Relaxed surfaces of BaLa2CdSe5 (I4/mcm)

Miller indices refer to the conventional cell with roughly a = 8.4 Å, c = 14.8 Å. A slab's termination, or an adsorbate's site, needn't be the most stable one. Unless it was free, the lattice is the bulk crystal's, which may come from another functional.

A (112) slab (6 Ba, 6 Cd, 12 La and 30 Se atoms), relaxed in r2SCAN+rVV10:
54
Lattice="9.4546 0 0 0 11.722 0 0 0 29.5969" pbc="T T F"
Se 8.052 1.949 8.12
Se 6.163 5.83 8.326
Cd 0.934 2.78 8.39
Se 3.04 1.268 8.821
La 5.535 3.186 8.897
Se 2.41 4.798 9.02
Se 6.38 9.17 9.731
La 4.117 6.888 10.227
Se 1.546 8.801 10.165
Ba 8.96 6.039 10.319
La 3.863 10.702 10.47
Ba 8.795 11.558 10.452
Se 5.643 1.073 11.383
La 2.923 2.976 11.607
Se 5.479 4.76 11.646
Se 0.036 3.002 12.05
Cd 6.88 8.868 12.236
Se 2.095 0.057 12.494
Cd 6.995 2.894 12.532
Se 2.213 5.913 12.556
Se 4.394 8.82 12.996
La 1.495 8.774 13.237
Se 8.266 7.016 13.496
Se 8.258 10.601 13.653
Se 2.979 2.924 14.535
La 0.371 1.109 14.798
La 0.371 4.872 14.798
Ba 5.099 5.943 14.798
Ba 5.099 11.697 14.798
Se 7.218 2.924 15.061
Se 1.939 10.601 15.944
Se 1.932 7.016 16.101
La 8.703 8.774 16.36
Se 5.803 8.82 16.601
Se 7.984 5.913 17.041
Se 8.102 0.057 17.103
Cd 3.203 2.894 17.065
Cd 3.317 8.868 17.361
Se 0.707 3.002 17.547
La 7.275 2.976 17.989
Se 4.718 4.76 17.951
Se 4.554 1.073 18.214
La 6.334 10.702 19.127
Ba 1.402 11.558 19.145
Ba 1.238 6.039 19.278
La 6.081 6.888 19.37
Se 8.651 8.801 19.432
Se 3.817 9.17 19.866
Se 7.787 4.798 20.577
La 4.662 3.186 20.7
Se 7.157 1.268 20.775
Cd 9.264 2.78 21.207
Se 4.035 5.83 21.271
Se 2.145 1.949 21.477

A (112) slab (6 Ba, 6 Cd, 12 La and 30 Se atoms), relaxed in r2SCAN+rVV10 with the first 21 atoms held:
54
Lattice="9.4546 0 0 0 11.722 0 0 0 29.3529" pbc="T T F"
Se 3.351 1.073 12.255
Se 3.351 4.788 12.255
La 0.666 2.931 12.499
Se 7.255 2.931 12.971
Se 0 0 13.342
Cd 4.727 2.931 13.342
Se 0 5.861 13.342
Cd 4.727 8.792 13.342
Se 2.2 8.792 13.713
La 8.789 8.792 14.185
Se 6.103 6.934 14.429
Se 6.103 10.649 14.429
Se 0.87 2.931 15.396
Ba 2.911 0 15.642
La 7.638 1.074 15.642
La 7.638 4.787 15.642
Ba 2.911 5.861 15.642
Se 4.952 2.931 15.887
Se 9.173 6.934 16.854
Se 9.173 10.649 16.854
La 6.487 8.792 17.098
La 4.078 8.792 8.061
Se 1.284 8.792 8.52
Cd 8.071 8.792 8.607
Se 3.869 5.943 8.722
Se 3.869 11.64 8.722
Cd 8.302 2.931 9.066
Se 5.89 2.931 9.428
La 3.104 2.931 9.564
Se 0.474 1.114 9.704
Se 0.474 4.747 9.704
Se 4.48 8.792 10.829
La 1.787 6.934 11.029
La 1.787 10.649 11.029
Ba 6.468 0.042 11.194
Ba 6.468 5.819 11.194
Se 8.471 8.792 11.235
Se 3.58 8.792 17.359
Se 5.777 5.868 17.784
Se 5.777 11.715 17.784
Cd 1.028 2.931 17.995
Se 7.883 2.931 18.245
Cd 1.089 8.792 18.236
Se 2.254 0.916 18.984
Se 2.254 4.945 18.984
La 4.87 2.931 19.062
Ba 8.378 5.902 19.892
Ba 8.378 11.681 19.892
La 4.118 6.867 19.967
La 4.118 10.716 19.967
Se 6.545 8.792 20.125
Se 1.733 8.792 20.75
Se 5.664 1.067 21.229
Se 5.664 4.794 21.229

A (001) slab (4 Ba, 4 Cd, 8 La and 20 Se atoms), relaxed in r2SCAN+rVV10 with the first 14 atoms held:
36
Lattice="8.2887 0 0 0 8.2887 0 0 0 30.6375" pbc="T T F"
Se 0 0 13.363
La 2.832 1.312 13.363
La 6.976 2.832 13.363
Se 4.144 4.144 13.363
La 1.312 5.457 13.363
La 5.457 6.976 13.363
Se 5.458 1.314 15.319
Se 1.314 2.831 15.319
Se 6.975 5.458 15.319
Se 2.831 6.975 15.319
Ba 0 0 17.072
Cd 4.144 0 17.072
Cd 0 4.144 17.072
Ba 4.144 4.144 17.072
Se 2.034 2.278 8.208
Se 2.11 6.423 8.208
Cd 3.295 0.341 9.396
Cd 0.849 4.486 9.396
Ba 8.282 0.083 10.08
Ba 4.152 4.227 10.08
Se 5.369 1.277 11.17
Se 7.064 5.421 11.17
Se 1.17 2.957 11.608
Se 2.975 7.101 11.608
Se 6.981 2.585 18.679
Se 5.452 6.729 18.679
Se 3.06 1.482 18.909
Se 1.084 5.627 18.909
La 1.26 3.076 20.574
La 2.885 7.221 20.574
La 5.716 2.126 21.232
La 6.717 6.27 21.232
Se 0.267 0.284 21.292
Se 3.877 4.428 21.292
Se 7.643 3.897 22.575
Se 4.79 8.041 22.575

A (102) slab (8 Ba, 8 Cd, 16 La and 40 Se atoms), relaxed in r2SCAN+rVV10 with the first 32 atoms held:
72
Lattice="8.2887 0 0 0 22.2478 0 0 0 25.8425" pbc="T T F"
Se 6.975 5.753 10.958
Se 1.314 16.877 10.958
Se 2.831 0.326 11.109
Se 5.458 11.449 11.109
Ba 0 2.474 11.539
Cd 4.144 2.474 11.539
Se 4.144 8.036 11.539
Ba 0 13.598 11.539
Cd 4.144 13.598 11.539
Se 4.144 19.16 11.539
Se 2.831 4.622 11.97
Se 5.458 15.746 11.97
Se 1.314 10.319 12.121
Se 6.975 21.443 12.121
La 1.312 7.058 12.415
La 6.976 18.182 12.415
La 5.457 5.926 13.428
La 2.832 17.05 13.428
Se 5.458 2.665 13.722
Se 2.831 13.788 13.722
Se 6.975 8.361 13.873
Se 1.314 19.485 13.873
Se 0 4.948 14.303
Cd 0 10.51 14.303
Ba 4.144 10.51 14.303
Se 0 16.072 14.303
Cd 0 21.634 14.303
Ba 4.144 21.634 14.303
Se 1.314 1.534 14.734
Se 6.975 12.658 14.734
Se 2.831 7.231 14.884
Se 5.458 18.355 14.884
Se 1.762 3.883 7.651
Se 6.527 15.007 7.651
Se 5.056 9.286 7.999
Se 3.232 20.41 7.999
La 2.516 1.111 8.224
La 5.773 12.235 8.224
Se 8.241 0.168 8.877
Se 0.048 11.291 8.877
Cd 0.273 5.317 8.987
Cd 8.015 16.441 8.987
Se 5.231 2.291 9.133
Ba 4.046 5.778 9.13
Se 3.057 13.415 9.133
Ba 4.243 16.902 9.13
Se 1.219 7.728 9.302
Se 7.07 18.852 9.302
La 2.788 10.259 9.673
La 5.5 21.383 9.673
La 6.896 9.002 10.36
La 1.393 20.126 10.36
La 2.752 3.981 15.482
La 5.537 15.105 15.482
La 6.933 2.724 16.17
La 1.356 13.848 16.17
Se 5.364 5.255 16.541
Se 2.925 16.379 16.541
Ba 8.19 7.206 16.713
Se 1.087 10.693 16.709
Ba 0.098 18.33 16.713
Se 7.202 21.817 16.709
Cd 4.418 7.666 16.855
Cd 3.871 18.79 16.855
Se 4.193 1.692 16.965
Se 4.096 12.816 16.965
La 1.628 0.749 17.618
La 6.66 11.873 17.618
Se 0.912 3.698 17.843
Se 7.377 14.822 17.843
Se 5.906 9.101 18.192
Se 2.382 20.224 18.192

A (103) slab (12 Ba, 12 Cd, 24 La and 60 Se atoms), relaxed in r2SCAN+rVV10 with the first 38 atoms held:
108
Lattice="15.0597 0 0 4.562 15.9373 0 0 0 28.5416" pbc="T T F"
Se 8.217 1.959 12.147
Se 10.498 9.927 12.147
Se 13.437 7.72 12.376
Se 15.718 15.689 12.376
La 7.912 4.992 12.82
La 10.193 12.96 12.82
Cd 13.466 0.456 13.209
Se 11.044 4.094 13.154
Ba 14.606 4.441 13.209
Cd 15.747 8.425 13.209
Se 13.325 12.063 13.154
Ba 16.887 12.409 13.209
Se 2.386 2.262 13.264
Se 4.667 10.23 13.264
La 5.518 1.366 13.598
La 7.799 9.335 13.598
Se 2.274 6.604 14.042
Se 4.555 14.573 14.042
Se 5.936 6.923 14.271
Se 8.217 14.891 14.271
Se 9.598 7.241 14.5
Se 11.879 15.209 14.5
La 4.073 4.51 14.943
La 6.354 12.479 14.943
Ba 10.044 1.436 15.333
Se 7.205 3.615 15.277
Cd 11.185 5.42 15.333
Ba 12.325 9.404 15.333
Se 9.486 11.584 15.277
Cd 13.466 13.389 15.333
Se 13.606 1.782 15.388
Se 15.887 9.751 15.388
La 1.678 0.885 15.722
La 3.959 8.854 15.722
Se 13.494 6.125 16.165
Se 15.775 14.094 16.165
Se 1.374 3.918 16.394
Se 3.655 11.886 16.394
Se 12.708 1.681 7.785
Se 7.421 12.864 7.917
Se 5.029 4.928 8.014
Se 2.501 1.555 8.84
La 15.036 2.998 8.836
Se 11.96 8.582 8.893
Se 4.832 9.642 8.904
Se 9.429 0.493 8.967
La 17.577 11.279 9.059
Ba 6.744 2.375 9.311
Ba 9.077 10.366 9.293
Cd 9.081 14.077 9.302
Cd 6.78 6.053 9.351
La 16.802 15.412 9.522
La 14.44 7.151 9.674
Se 15.15 12.836 9.706
Se 9.083 4.783 9.81
Cd 5.872 11.866 9.82
Se 11.367 12.744 9.81
Cd 3.483 3.731 9.857
Se 12.751 4.922 9.871
Se 16.488 5.316 10.338
Se 18.852 13.439 10.416
La 10.897 2.614 10.547
La 13.151 10.631 10.71
Se 16.217 9.43 10.776
Se 7.725 7.819 10.988
Se 9.979 15.774 11.009
Se 14.087 1.612 11.074
La 10.775 6.962 11.247
La 13.062 14.948 11.282
Ba 4.165 7.515 11.434
Ba 6.46 15.562 11.464
Se 5.17 4.137 11.925
Se 7.477 12.093 11.921
Se 4.395 1.752 16.621
Se 6.702 9.708 16.616
Ba 7.706 6.33 17.108
Ba 9.973 14.22 17.077
La 16.156 6.883 17.295
La 18.432 14.835 17.26
Se 12.844 12.233 17.468
Se 6.454 14.008 17.533
Se 4.146 6.026 17.553
La 13.78 3.214 17.832
Se 10.715 4.415 17.766
La 16.034 11.231 17.994
Se 8.079 0.406 18.125
Se 10.443 8.53 18.204
Se 0.504 1.101 18.731
Cd 5.999 1.979 18.722
Se 14.18 8.923 18.671
Se 2.789 9.062 18.731
Cd 8.389 10.114 18.685
Se 11.781 1.009 18.836
La 12.491 6.694 18.868
La 14.691 14.371 19.019
Ba 2.794 3.479 19.249
Cd 5.091 7.792 19.191
Ba 5.127 11.47 19.231
Cd 7.352 15.705 19.24
La 9.354 2.566 19.483
Se 7.039 4.203 19.638
Se 14.971 5.263 19.649
Se 17.502 13.352 19.574
La 11.895 10.847 19.706
Se 9.371 12.29 19.701
Se 6.842 8.917 20.527
Se 4.451 0.981 20.625
Se 14.223 12.164 20.756
